Relaxed structures from a DFT study of these cases:
- bis(ethylcyclopentadienyl)ruthenium adsorbed on a full inhibitor layer of acetic acid (bound by AcOH → C2H3O* + O* + ½ H2; 3.9 per nm²) on bare Mo(110)
- the reaction Ru(EtCp)2 → C14H17Ru* + H* (by C-H scission; Ru(EtCp)2 = bis(ethylcyclopentadienyl)ruthenium) at a full inhibitor layer of acetic acid (bound by AcOH → C2H3O* + O* + ½ H2; 3.9 per nm²) on bare Mo(110)
- the reaction Ru(EtCp)2 → Ru(EtCp)* + EtCp* (Ru(EtCp)2 = bis(ethylcyclopentadienyl)ruthenium) at a full inhibitor layer of acetic acid (bound by AcOH → C2H3O* + O* + ½ H2; 3.9 per nm²) on bare Mo(110)
- the reaction [C2H3O]* + Ru(EtCp)2 → EtCp* + [C2H3O]Ru(EtCp)* (Ru(EtCp)2 = bis(ethylcyclopentadienyl)ruthenium) at a full inhibitor layer of acetic acid (bound by AcOH → C2H3O* + O* + ½ H2; 3.9 per nm²) on bare Mo(110)
- bis(ethylcyclopentadienyl)ruthenium adsorbed on a full inhibitor layer of acetic acid (bound by AcOH → C2H3O* + O* + ½ H2; 3.9 per nm²), less one molecule per cell, on bare Mo(110)
- the reaction Ru(EtCp)2 → C14H17Ru* + H* (by C-H scission; Ru(EtCp)2 = bis(ethylcyclopentadienyl)ruthenium) at a full inhibitor layer of acetic acid (bound by AcOH → C2H3O* + O* + ½ H2; 3.9 per nm²), less one molecule per cell, on bare Mo(110)

They can include metastable forms and reference structures, such as a clean host or a free molecule. Learned potentials proposed many of the starting structures, and made any amorphous part.

A slab (C24H33Mo88O10Ru), relaxed in r2SCAN+rVV10 with the first 44 atoms held:
156
Lattice="12.9631 0 0 -6.1003 11.8623 0 0 0 27.5" pbc="T T F"
Mo 6.482 0 6
Mo 9.15 0.539 6
Mo 11.819 1.078 6
Mo 1.525 1.618 6
Mo 4.194 2.157 6
Mo 6.863 2.696 6
Mo 9.532 3.235 6
Mo -0.762 3.774 6
Mo 1.906 4.314 6
Mo 4.575 4.853 6
Mo 7.244 5.392 6
Mo -3.05 5.931 6
Mo -0.381 6.47 6
Mo 2.288 7.01 6
Mo 4.957 7.549 6
Mo 7.625 8.088 6
Mo -2.669 8.627 6
Mo 0 9.166 6
Mo 2.669 9.706 6
Mo 5.338 10.245 6
Mo -4.957 10.784 6
Mo -2.288 11.323 6
Mo 0 0 8.223
Mo 2.669 0.539 8.223
Mo 5.338 1.078 8.223
Mo 8.007 1.618 8.223
Mo 10.676 2.157 8.223
Mo 0.381 2.696 8.223
Mo 3.05 3.235 8.223
Mo 5.719 3.774 8.223
Mo 8.388 4.314 8.223
Mo -1.906 4.853 8.223
Mo 0.763 5.392 8.223
Mo 3.431 5.931 8.223
Mo 6.1 6.47 8.223
Mo 8.769 7.01 8.223
Mo -1.525 7.549 8.223
Mo 1.144 8.088 8.223
Mo 3.813 8.627 8.223
Mo 6.482 9.166 8.223
Mo -3.813 9.706 8.223
Mo -1.144 10.245 8.223
Mo 1.525 10.784 8.223
Mo 4.194 11.323 8.223
Mo 1.526 1.627 10.44
Mo 1.886 4.331 10.407
Mo 4.617 4.843 10.413
Mo 7.271 5.409 10.436
Mo 2.339 7.019 10.442
Mo 7.626 8.108 10.448
Mo 0.025 9.125 10.425
Mo 5.329 10.266 10.415
Mo 0.382 11.823 10.422
Mo 9.156 0.557 10.498
Mo 11.833 1.079 10.466
Mo 4.178 2.154 10.453
Mo 6.848 2.689 10.453
Mo 9.52 3.251 10.508
Mo -0.766 3.771 10.468
Mo -3.04 5.948 10.479
Mo -0.377 6.499 10.512
Mo 4.984 7.543 10.464
Mo -2.654 8.641 10.517
Mo 2.678 9.692 10.464
Mo -4.92 10.803 10.452
Mo -2.283 11.327 10.5
Mo 3.064 3.277 12.545
Mo 0.796 5.408 12.54
Mo -0.045 0.087 12.567
Mo 5.736 3.811 12.586
Mo 3.435 5.902 12.608
Mo 3.947 8.702 12.611
Mo 6.561 9.244 12.555
Mo 1.452 10.723 12.602
Mo 5.365 1.083 12.668
Mo 7.936 1.549 12.692
Mo 10.64 2.24 12.69
Mo 0.247 2.78 12.692
Mo 8.392 4.238 12.657
Mo -1.859 4.94 12.709
Mo 6.095 6.462 12.655
Mo 8.829 7.052 12.701
Mo -3.874 9.777 12.739
Mo -1.118 10.278 12.68
Mo 4.191 11.302 12.677
Mo 2.634 0.646 12.759
Mo -1.464 7.572 12.819
Mo 1.09 8.082 12.865
H 2.354 9.293 13.634
O 1.978 6.406 13.81
O 4.542 7.114 13.777
O 2.591 11.844 13.817
O 9.063 2.73 13.884
O -0.242 4.342 13.893
C 4.57 2.475 14.082
O 9.495 5.365 14.102
O 7.224 7.645 14.093
O 11.419 0.555 14.159
C -0.557 1.52 14.223
O 3.205 2.194 14.287
C -2.724 6.553 14.312
C 7.932 8.848 14.273
O -3.377 11.144 14.322
C -1.994 11.341 14.296
H 5.943 4.026 14.841
C 0.073 7.94 14.858
H 4.183 9.405 15.061
C 5.178 3.29 15.197
H -0.334 10.067 15.367
H 0.513 5.825 15.51
C -0.101 1.778 15.627
H 0.77 2.433 15.639
H 5.565 0.233 15.731
H 4.404 3.863 15.716
C -0.224 9.065 15.727
C 7.851 9.295 15.711
C -1.598 11.857 15.659
C 0.259 6.835 15.785
C -2.826 6.863 15.771
H 7.207 10.176 15.792
H 3.907 0.869 15.927
H 5.724 2.659 15.905
H -2.431 7.847 16.001
C 3.775 9.106 16.021
H 0.162 0.833 16.115
H 9.084 6.811 16.065
H 4.273 6.939 16.111
H -4.133 9.583 16.09
H -0.907 2.254 16.196
H 7.429 8.502 16.331
H -2.281 6.116 16.355
Ru 1.707 8.375 16.418
H -1.834 11.08 16.392
C 3.843 7.803 16.591
H 2.927 11.033 16.761
C 3.12 9.983 16.927
C -0.004 7.261 17.112
C -0.314 8.66 17.096
H 2.323 5.279 17.491
H 4.063 5.153 17.744
H -2.817 9.716 17.809
C 3.231 7.859 17.881
H 0.025 6.639 17.997
C 2.785 9.212 18.08
H -0.444 10.517 18.134
C 3.113 5.359 18.241
C -0.707 9.468 18.293
C -2.195 9.337 18.622
H -2.467 8.291 18.781
C 3.122 6.745 18.874
H 2.961 4.585 18.994
H 2.273 9.575 18.961
H -0.124 9.127 19.154
H 2.219 6.894 19.474
H -2.447 9.896 19.524
H 3.964 6.819 19.574
